Relaxed structures: Fm-3m Pt(110) on I4/m Nb5Se4(100)

6 cells of Pt(110) on 2 of Nb5Se4(100), with [1-1-1] along [001]; the film is strained by +2.7% and +1.1% in the plane and −1.9% along its normal. The learned potential PET-MAD placed the film on the substrate, for up to three pairs of terminations. DFT then relaxed up to 6 Å on each side of the interface, with the rest of the substrate held and the rest of the film rigid, and the same atoms of each slab alone.

The interface (Nb30Pt54Se24), relaxed in r2SCAN+rVV10:
108
Lattice="6.8886 0 0 0 9.9042 0 0 0 40.96" pbc="T T F"
Se 0.006 0.699 6.817
Se 3.45 0.699 6.817
Nb 1.724 9.032 8.207
Nb 5.168 9.032 8.207
Nb 1.727 1.605 8.695
Nb 5.172 1.605 8.695
Se 0.002 7.301 9.444
Se 3.446 7.301 9.444
Nb 0.006 9.894 10.235
Nb 3.45 9.894 10.235
Se 0.002 2.723 10.494
Se 3.446 2.723 10.494
Nb 1.726 7.973 11.403
Nb 5.17 7.973 11.403
Nb 1.726 1.338 12.002
Nb 5.17 1.338 12.002
Se 1.721 5.503 12.215
Se 5.166 5.503 12.215
Se 0.002 9.384 12.94
Se 3.446 9.384 12.94
Nb 0.001 3.683 13.043
Nb 3.446 3.683 13.043
Nb 0 6.886 13.753
Nb 3.444 6.886 13.753
Se 1.722 2.161 14.43
Se 5.166 2.161 14.43
Nb 1.722 4.952 15.006
Nb 5.166 4.952 15.006
Se 1.722 7.744 15.582
Se 5.166 7.744 15.582
Nb 0 3.018 16.259
Nb 3.444 3.018 16.259
Nb 6.877 6.204 16.943
Nb 3.462 6.21 16.952
Se 0.019 0.528 17.097
Se 3.432 0.571 17.178
Se 1.718 4.408 17.806
Se 5.168 4.378 17.82
Nb 5.18 8.655 18.024
Nb 1.735 8.673 18.075
Nb 5.243 1.889 18.622
Nb 1.648 1.953 18.652
Se 0.005 7.095 19.359
Se 3.459 7.126 19.397
Nb 3.472 0.001 19.958
Nb 6.885 0.039 19.95
Se 3.423 2.678 20.391
Se 6.864 2.679 20.557
Nb 5.329 7.764 21.331
Nb 1.562 8.014 21.296
Pt 2.93 5.82 21.42
Nb 1.851 1.549 22.162
Nb 4.851 3.94 22.224
Pt 0.241 5.736 22.218
Se 3.47 9.308 22.577
Se 6.853 9.438 22.574
Pt 4.42 1.582 23.435
Pt 2.352 4.278 23.389
Pt 4.719 6.255 23.419
Pt 6.855 2.987 23.485
Pt 2.299 6.973 24.694
Pt 6.688 0.443 24.789
Pt 2.147 1.954 24.782
Pt 4.576 3.799 24.84
Pt 0.052 5.463 24.837
Pt 4.44 8.66 24.812
Pt 6.854 7.88 26.029
Pt 2.174 9.479 26.086
Pt 4.444 1.256 26.207
Pt 6.81 2.896 26.226
Pt 2.242 4.521 26.169
Pt 4.57 6.205 26.181
Pt 6.803 0.388 27.485
Pt 2.203 2.056 27.521
Pt 4.524 3.738 27.538
Pt 6.846 5.402 27.508
Pt 2.233 7.042 27.468
Pt 4.523 8.664 27.496
Pt 4.525 1.247 28.891
Pt 6.821 2.897 28.891
Pt 2.229 4.548 28.891
Pt 4.525 6.199 28.891
Pt 6.821 7.85 28.891
Pt 2.229 9.5 28.891
Pt 6.823 0.424 30.224
Pt 2.231 2.075 30.224
Pt 4.527 3.725 30.224
Pt 6.823 5.376 30.224
Pt 2.231 7.027 30.224
Pt 4.527 8.678 30.224
Pt 4.529 1.25 31.562
Pt 6.826 2.901 31.562
Pt 2.233 4.552 31.562
Pt 4.529 6.202 31.562
Pt 6.826 7.853 31.562
Pt 2.233 9.504 31.562
Pt 6.829 0.421 33.073
Pt 2.237 2.072 33.073
Pt 4.533 3.722 33.073
Pt 6.829 5.373 33.073
Pt 2.237 7.024 33.073
Pt 4.533 8.675 33.073
Pt 4.534 1.246 34.178
Pt 6.83 2.897 34.178
Pt 2.238 4.548 34.178
Pt 4.534 6.198 34.178
Pt 6.83 7.849 34.178
Pt 2.238 9.5 34.178

The strained slab of Fm-3m Pt(110) alone (Pt54), relaxed in r2SCAN+rVV10:
54
Lattice="6.8886 0 0 0 9.9042 0 0 0 24" pbc="T T F"
Pt 4.553 1.284 6.716
Pt 6.849 2.935 6.716
Pt 2.256 4.585 6.716
Pt 4.552 6.236 6.716
Pt 6.849 7.887 6.716
Pt 2.257 9.538 6.716
Pt 6.844 0.45 7.8
Pt 2.251 2.101 7.8
Pt 4.547 3.751 7.8
Pt 6.843 5.403 7.8
Pt 2.251 7.053 7.8
Pt 4.547 8.703 7.799
Pt 4.523 1.247 9.342
Pt 6.819 2.898 9.342
Pt 2.227 4.549 9.342
Pt 4.523 6.199 9.342
Pt 6.819 7.85 9.342
Pt 2.227 9.501 9.342
Pt 6.815 0.415 10.624
Pt 2.222 2.066 10.624
Pt 4.519 3.717 10.624
Pt 6.815 5.367 10.624
Pt 2.222 7.018 10.624
Pt 4.519 8.669 10.624
Pt 4.521 1.24 12.016
Pt 6.817 2.891 12.016
Pt 2.225 4.542 12.016
Pt 4.521 6.192 12.016
Pt 6.817 7.843 12.016
Pt 2.225 9.494 12.016
Pt 6.819 0.418 13.349
Pt 2.227 2.068 13.349
Pt 4.523 3.719 13.349
Pt 6.819 5.37 13.349
Pt 2.227 7.02 13.349
Pt 4.523 8.671 13.349
Pt 4.525 1.244 14.687
Pt 6.822 2.894 14.687
Pt 2.229 4.545 14.687
Pt 4.525 6.196 14.687
Pt 6.822 7.847 14.687
Pt 2.229 9.497 14.687
Pt 6.825 0.415 16.198
Pt 2.233 2.065 16.198
Pt 4.529 3.716 16.198
Pt 6.825 5.367 16.198
Pt 2.233 7.017 16.198
Pt 4.529 8.668 16.198
Pt 4.53 1.24 17.303
Pt 6.826 2.89 17.303
Pt 2.234 4.541 17.303
Pt 4.53 6.192 17.303
Pt 6.826 7.843 17.303
Pt 2.234 9.493 17.303
